Relaxed structures from a DFT study of the asymmetric 52.2° grain boundary (3 -4 0)/(2 -11 10) (Σ75) in fluorite CoSi2

They can include metastable forms and reference structures, such as a clean host or a free molecule. Learned potentials proposed many of the starting structures, and made any amorphous part.

A form of the boundary (167 Co and 334 Si atoms), relaxed in r2SCAN:
501
Lattice="13.552 0 0.0064 3.1274 15.637 -0.0053 -6.3059 -2.6334 30.0731" pbc="T T T"
Si 7.591 3.914 0.042
Si 8.098 6.541 0.021
Si 7.067 1.335 0.065
Co 4.974 0.377 0.209
Co 6.995 10.76 0.174
Co 6.027 5.594 0.307
Si 3.4 2.033 0.46
Si 3.918 4.677 0.475
Si 5.455 12.437 0.491
Si 6.011 15.071 0.47
Si 4.448 7.248 0.616
Si 4.93 9.806 0.634
Co 1.307 1.095 0.745
Co 2.352 6.327 0.834
Co 3.382 11.471 0.879
Si 13.275 2.752 0.969
Si 13.822 5.383 0.983
Si 14.325 7.977 1.05
Si 12.755 0.181 1.083
Si 14.836 10.522 1.113
Si 15.366 13.151 1.083
Co 12.226 7.042 1.253
Co 11.173 1.853 1.379
Co 13.284 12.213 1.366
Si 11.174 11.331 1.53
Si 10.685 8.724 1.558
Si 11.721 13.911 1.642
Si 9.101 0.872 1.663
Si 9.672 3.562 1.714
Si 10.16 6.113 1.683
Co 9.61 12.989 1.831
Co 8.617 7.792 1.9
Co 7.616 2.612 1.985
Si 7.525 12.059 2.031
Si 5.495 1.648 2.072
Si 6.059 4.273 2.142
Si 6.997 9.434 2.069
Si 8.069 14.687 2.086
Si 6.535 6.85 2.151
Co 3.934 3.321 2.291
Co 5.972 13.717 2.322
Si 1.852 2.328 2.565
Si 2.322 4.926 2.646
Co 4.905 8.449 2.584
Si 4.409 15.357 2.57
Si 3.929 12.73 2.681
Co 13.804 3.979 2.811
Si 2.845 7.451 2.775
Si 3.351 10.158 2.755
Co 2.346 14.399 2.917
Si 12.283 5.627 3.001
Co 1.29 9.129 3.021
Si 12.744 8.232 3.137
Si 11.169 0.447 3.191
Si 11.673 3.073 3.222
Si 13.334 10.9 3.23
Si 13.783 13.506 3.163
Co 11.224 10.005 3.398
Co 12.208 15.161 3.571
Si 9.112 9.11 3.713
Si 9.627 11.658 3.675
Si 10.127 14.25 3.691
Si 7.559 1.246 3.849
Si 8.096 3.842 3.843
Co 10.231 4.877 3.848
Si 8.659 6.56 3.786
Co 7.486 10.735 3.868
Co 5.444 0.363 3.968
Si 4.507 4.636 4.008
Si 3.825 1.995 4.138
Co 6.588 5.627 4.114
Si 6.493 14.967 4.137
Si 5.961 12.394 4.192
Si 5.404 9.761 4.334
Co 1.772 0.911 4.482
Si 0.222 2.536 4.494
Si 4.848 7.142 4.473
Si -0.339 0.032 4.684
Co 3.905 11.42 4.74
Si 2.343 13.002 4.651
Si 0.653 5.042 4.793
Co 2.802 5.884 4.849
Si 1.248 7.651 4.8
Si 1.806 10.421 4.852
Co 12.528 6.653 4.981
Co 11.721 1.682 5.056
Si 11.241 8.516 5.085
Co 13.865 12.265 5.085
Si 11.73 11.317 5.207
Si 9.563 0.712 5.447
Si 10.009 3.229 5.421
Si 12.252 13.844 5.487
Si 8.537 14.556 5.589
Si 7.386 9.463 5.664
Si 8.081 11.9 5.74
Co 10.102 12.903 5.651
Si 5.739 1.728 5.778
Si 6.426 4.136 5.77
Si 10.319 6.173 5.768
Co 7.982 2.414 5.871
Co 4.155 3.591 5.864
Si 7.326 6.715 5.921
Co 9.198 8.155 5.87
Co 6.528 13.646 6.017
Si 2.39 2.183 6.227
Si 4.661 15.075 6.322
Si 3.799 9.912 6.424
Si 3.323 7.374 6.504
Co 0.269 3.297 6.561
Si 12.516 5.184 6.637
Si 4.502 12.604 6.606
Si 14.726 14.137 6.615
Si 2.281 4.572 6.715
Si 13.168 8.05 6.665
Co 1.729 8.952 6.672
Si 13.706 10.684 6.681
Co 11.58 9.748 6.854
Co -0.553 0.31 6.984
Si 11.723 2.739 7.009
Si 10.21 11.435 7.464
Si 3.475 -0.157 7.573
Co 4.188 1.91 7.618
Co 8.156 10.327 7.612
Si 10.835 13.762 7.607
Co 8.856 6.512 7.714
Si 6.769 12.174 7.737
Co 8.456 13.906 7.726
Co 12.784 14.874 7.683
Si 5.001 4.122 7.789
Si 7.84 4.451 7.774
Si 7.243 8.233 7.756
Si 5.858 0.491 7.887
Si 8.322 1.077 7.868
Co 9.629 2.966 7.96
Si 9.856 8.681 8.096
Si 10.502 5.025 8.188
Si 3.102 13.791 8.281
Si 10.963 1.019 8.423
Si 0.069 1.692 8.749
Co 0.535 7.546 8.722
Co 13.08 11.248 8.702
Si 14.206 13.16 8.697
Si -0.41 5.484 8.817
Co 3.114 7.736 8.828
Si 12.389 9.071 8.778
Si 1.283 9.692 8.757
Co 1.5 -0.173 8.885
Co 1.109 3.721 8.859
Si 2.042 5.758 8.906
Si 4.211 9.973 8.857
Co 4.97 12.19 9.057
Si 2.597 1.977 9.188
Si 4.764 6.155 9.278
Co 5.672 8.23 9.321
Si 6.637 10.311 9.425
Si 6.372 13.975 9.414
Co 6.299 4.464 9.515
Si 5.253 2.388 9.579
Si 7.313 6.509 9.593
Co 10.401 12.623 9.566
Co 6.917 0.831 9.792
Si 7.945 2.851 9.785
Si 9.239 10.556 9.767
Si 8.991 14.427 9.847
Si 9.828 6.789 9.904
Si 11.558 14.736 9.884
Si 10.44 3.165 10.158
Co 10.742 8.835 10.218
Co 11.462 5.209 10.251
Si 10.972 -0.538 10.378
Co -1.562 1.488 10.402
Si 12.456 7.27 10.434
Si 11.714 10.913 10.387
Co 2.097 13.453 10.432
Si -0.493 3.534 10.509
Si 0.959 11.415 10.518
Co 2.597 9.729 10.575
Si 0.038 -0.145 10.712
Si 1.515 7.692 10.78
Si 2.115 3.974 10.871
Co 3.147 6.081 10.888
Si 3.599 11.779 10.855
Si 2.575 0.235 11.065
Si 4.173 8.121 11.071
Co 3.642 2.275 11.195
Si 4.693 4.35 11.244
Si 6.153 12.208 11.204
Si 6.729 8.444 11.357
Co 7.705 10.554 11.42
Co 7.331 14.238 11.365
Si 5.259 0.662 11.477
Si 8.866 12.526 11.534
Si 7.297 4.708 11.59
Co 8.31 6.778 11.635
Si 7.859 1.023 11.838
Co 9.398 -0.703 11.948
Co 8.881 3.067 11.857
Si 9.899 5.115 11.943
Si 9.226 8.86 11.865
Si 11.417 12.935 11.87
Si 10.436 1.385 12.125
Si 11.933 9.179 12.201
Co 12.982 11.261 12.215
Si -1.051 5.472 12.319
Si 0.536 13.286 12.284
Co -0.021 7.544 12.415
Si 1.023 9.604 12.424
Si -0.526 1.764 12.457
Co 0.531 3.816 12.533
Si 1.57 5.869 12.628
Si 3.081 13.699 12.587
Si 3.603 9.977 12.747
Co 1.033 0.094 12.754
Si 2.074 2.143 12.863
Co 4.632 12.033 12.879
Si 4.162 6.258 12.985
Si 5.719 14.067 13.015
Co 5.192 8.321 13.071
Si 4.706 2.533 13.22
Si 6.204 10.374 13.159
Co 5.73 4.593 13.269
Si 5.22 -1.166 13.404
Si 6.756 6.645 13.354
Co 6.287 0.873 13.492
Si 8.796 10.757 13.505
Si 7.311 2.936 13.563
Co 9.895 12.784 13.562
Si 7.841 -0.81 13.7
Si 9.341 7.007 13.712
Co 10.355 9.082 13.835
Si 9.893 3.301 13.913
Si 11.429 11.116 13.916
Co 10.929 5.353 13.979
Si 10.397 -0.426 14.05
Co -2.095 1.623 14.143
Si 11.942 7.407 14.084
Si -1.05 3.678 14.219
Si 0.484 11.501 14.248
Co 1.541 13.549 14.309
Si -0.528 -0.039 14.439
Si 1.032 7.771 14.432
Co 2.057 9.83 14.446
Si 1.58 4.06 14.573
Si 3.082 11.879 14.559
Co 2.609 6.11 14.669
Si 2.062 0.347 14.802
Si 3.628 8.169 14.755
Co 3.132 2.397 14.887
Si 5.698 12.264 14.921
Si 4.168 4.446 14.957
Co 6.758 14.314 15.039
Si 6.205 8.558 15.118
Si 4.676 0.74 15.153
Co 7.242 10.607 15.187
Si 6.746 4.835 15.319
Si 8.311 12.657 15.272
Co 7.765 6.893 15.405
Si 7.292 1.124 15.515
Si 8.794 8.944 15.501
Co 8.317 3.173 15.628
Si 9.342 5.233 15.642
Si 10.902 13.043 15.635
Co 8.833 -0.545 15.765
Si 9.889 1.503 15.826
Si 11.423 9.326 15.855
Co 12.469 11.38 15.931
Si -1.568 5.596 15.991
Si -0.023 13.429 16.024
Co -0.556 7.651 16.095
Si -1.055 1.888 16.158
Co 0.019 3.921 16.239
Si 0.481 9.703 16.161
Si 1.032 5.997 16.362
Si 2.532 13.814 16.374
Co 0.478 0.219 16.512
Si 3.062 10.068 16.512
Si 1.577 2.246 16.569
Co 4.086 12.13 16.583
Si 3.617 6.358 16.721
Si 5.154 14.17 16.67
Co 4.644 8.411 16.805
Si 4.17 2.63 16.915
Si 5.668 10.47 16.854
Co 5.181 4.683 17.003
Si 4.655 -1.063 17.06
Si 6.212 6.745 17.089
Co 5.741 0.97 17.195
Si 8.299 10.86 17.211
Si 6.77 3.026 17.327
Co 9.341 12.909 17.32
Si 8.803 7.134 17.446
Si 7.293 -0.696 17.487
Co 9.842 9.188 17.541
Si 10.899 11.24 17.617
Si 9.351 3.399 17.651
Co 10.395 5.459 17.66
Si 9.838 -0.283 17.79
Si 11.424 7.531 17.755
Co -2.609 1.743 17.86
Si -1.559 3.824 17.873
Si -0.062 11.619 17.949
Si 0.474 7.888 18.132
Co 0.976 13.707 18.126
Si -1.043 0.068 18.205
Si 1.147 4.144 18.209
Co 1.493 9.936 18.217
Si 2.514 11.98 18.236
Co 2.063 6.225 18.439
Si 1.507 0.478 18.541
Si 3.076 8.296 18.484
Si 5.115 12.341 18.597
Co 3.043 -1.234 18.709
Co 2.669 2.449 18.655
Si 3.645 4.559 18.717
Si 5.681 8.654 18.83
Si 4.221 0.796 18.871
Co 6.731 10.729 18.879
Si 6.201 4.883 19.003
Si 7.799 12.769 19.009
Si 6.775 1.224 19.219
Co 7.227 6.923 19.186
Si 8.259 9.03 19.203
Si 8.859 5.311 19.295
Si 10.336 13.149 19.363
Co 7.776 3.275 19.499
Co 8.276 -0.45 19.642
Si 9.414 1.589 19.557
Si -2.082 5.733 19.64
Si 10.867 9.47 19.565
Si -1.341 2.09 19.687
Co 11.936 11.515 19.672
Si -0.599 13.542 19.697
Co -1.088 7.795 19.823
Co -0.368 4.168 19.856
Si -0.067 9.839 19.916
Si -1.185 -1.733 20.19
Si 1.383 -1.424 20.228
Si 0.545 6.214 20.17
Si 1.134 2.448 20.307
Si 2.429 10.152 20.289
Co 3.456 12.172 20.282
Co -0.027 0.381 20.508
Si 3.06 6.494 20.481
Si 5.12 10.616 20.495
Si 3.737 2.693 20.65
Co 4.074 8.54 20.559
Si 4.001 -0.971 20.661
Co 4.701 4.774 20.753
Si 5.61 6.849 20.797
Si 7.776 11.027 20.886
Co 5.403 0.813 21.018
Si 6.163 3.03 21.218
Co 7.26 5.268 21.246
Si 8.332 7.245 21.168
Co 9.265 9.283 21.216
Co 8.873 13.177 21.19
Si 9.09 3.311 21.317
Si -2.015 3.933 21.296
Si 10.784 7.519 21.257
Si 10.304 11.312 21.325
Si -3.832 -0.156 21.378
Co -2.706 1.756 21.372
Co 9.838 5.458 21.352
Si -0.59 11.985 21.651
Si 7.272 -0.788 21.793
Si -0.129 7.979 21.886
Si 0.517 4.323 21.978
Co 0.745 10.037 22.114
Si 2.051 11.926 22.206
Si 4.515 12.513 22.187
Co 1.918 -0.903 22.348
Si 3.605 0.829 22.337
Si 3.13 4.771 22.318
Si 2.533 8.552 22.3
Si 5.373 8.882 22.285
Co -2.411 -1.87 22.391
Co 1.518 6.492 22.361
Si -0.462 -0.758 22.467
Co 2.218 2.677 22.463
Co 6.186 11.094 22.456
Si 6.898 13.161 22.501
Si 0.163 1.568 22.61
Si -1.35 10.265 23.066
Co 10.926 12.694 23.091
Co -1.207 3.255 23.22
Si -3.333 2.32 23.393
Co 8.644 4.051 23.402
Si -2.795 4.953 23.409
Si -2.143 7.819 23.438
Si 8.093 8.432 23.359
Si -4.352 -1.133 23.459
Si 5.872 0.4 23.468
Co 10.104 9.707 23.513
Si 7.05 5.629 23.57
Si 6.574 3.091 23.65
Si 5.712 -2.071 23.752
Si 7.983 10.821 23.848
Co 3.846 -0.642 24.057
Co 1.176 4.849 24.204
Si 3.048 6.288 24.153
Co 6.219 9.413 24.21
Co 2.391 10.589 24.203
Si 2.292 1.104 24.335
Si 0.055 6.831 24.306
Si 3.948 8.868 24.304
Si 4.634 11.275 24.296
Co 0.271 0.1 24.423
Si 2.988 3.541 24.411
Si 1.836 -1.553 24.485
Si -1.879 -0.841 24.587
Si 0.81 12.291 24.627
Si 0.364 9.775 24.653
Si -1.357 1.687 24.867
Co -3.491 0.739 24.989
Si -0.868 4.488 24.989
Co -1.348 11.322 25.018
Co -2.154 6.35 25.093
Si 8.567 2.582 25.222
Co 7.572 7.119 25.225
Co 6.469 1.583 25.334
Si 9.125 5.353 25.274
Si 9.72 7.961 25.282
Si 8.031 0.002 25.424
Si 10.712 12.972 25.391
Si 5.526 5.862 25.601
Si 10.152 10.468 25.58
Co 8.601 12.093 25.592
Si 4.969 3.243 25.74
Si 3.88 -1.963 25.937
Si 4.413 0.609 25.882
Si 6.549 11.008 25.936
Co 3.785 7.377 25.96
Si 5.866 8.368 26.066
Co 4.93 12.641 26.106
Co 2.887 2.269 26.206
Co 0.142 8.126 26.226
Si 2.277 9.162 26.231
Si 2.815 11.757 26.225
Si 1.714 6.443 26.288
Si 0.247 -1.246 26.383
Si 0.747 1.346 26.399
Si 1.261 3.894 26.361
Co -1.834 -2.158 26.503
Co -0.85 2.999 26.676
Si -2.96 2.103 26.845
Si -3.409 -0.503 26.911
Si -2.37 4.772 26.937
Si -1.299 9.931 26.852
Si -0.795 12.556 26.883
Co 9.083 3.875 27.054
Si -1.909 7.377 27.073
Co 8.028 -1.395 27.157
Si 7.022 2.845 27.319
Si 7.528 5.552 27.299
Co -3.43 9.025 27.263
Si 6.444 0.273 27.393
Si 8.052 8.078 27.428
Si 5.964 -2.353 27.504
Co 5.468 4.555 27.491
Si 8.522 10.676 27.509
Co 4.401 -0.713 27.753
Co 6.439 9.683 27.783
Si 3.838 6.154 27.923
Si 4.314 8.731 27.932
Si 2.305 -1.684 27.988
Si 2.849 0.944 28.043
Si 3.376 3.57 28.005
Si 4.879 11.356 28.002
Co 2.758 10.391 28.089
Co 0.763 0.015 28.243
Co 1.756 5.212 28.175
Si -1.348 -0.907 28.432
Si 0.214 6.89 28.391
Si 0.701 9.442 28.36
Si 1.272 12.132 28.411
Si -0.801 1.673 28.544
Si -0.312 4.279 28.516
Co -2.91 0.791 28.708
Co -0.8 11.151 28.695
Co -1.852 5.961 28.821
Si -4.993 -0.148 28.991
Si -4.462 2.482 28.961
Si -3.952 5.027 29.024
Si -2.381 12.823 28.992
Si -3.449 7.62 29.092
Si -2.902 10.251 29.105
Co 6.992 1.532 29.195
Co 8.021 6.676 29.24
Co 9.067 11.908 29.329
Si 5.443 3.198 29.44
Si 5.925 5.755 29.458
Si 4.362 -2.067 29.604
Si 4.918 0.566 29.583
Si 6.456 8.326 29.599
Si 6.974 10.971 29.614
Co 4.347 7.41 29.767
Co 3.378 2.243 29.9
Co 5.399 12.627 29.865
Si 2.782 9.09 30.033
Si 3.307 11.669 30.009
Si 2.275 6.463 30.053
